Relaxed crystal structures

CsFeO2 (Cc), relaxed in r2SCAN+U:
{"group": "Cc", "cell": {"a": 10.265, "b": 5.942, "c": 10.332, "beta": 109.81}, "sites": [["Cs", "4a", 0, 0.2339, 0], ["Cs", "4a", 0.1255, 0.2661, 0.3753], ["Fe", "4a", 0.2487, 0.2489, 0.7506], ["Fe", "4a", 0.3749, 0.2551, 0.1266], ["O", "4a", 0.0613, 0.3031, 0.6527], ["O", "4a", 0.2751, 0.2638, 0.9384], ["O", "4a", 0.3006, 0.036, 0.2104], ["O", "4a", 0.3575, 0.4661, 0.7042]]}
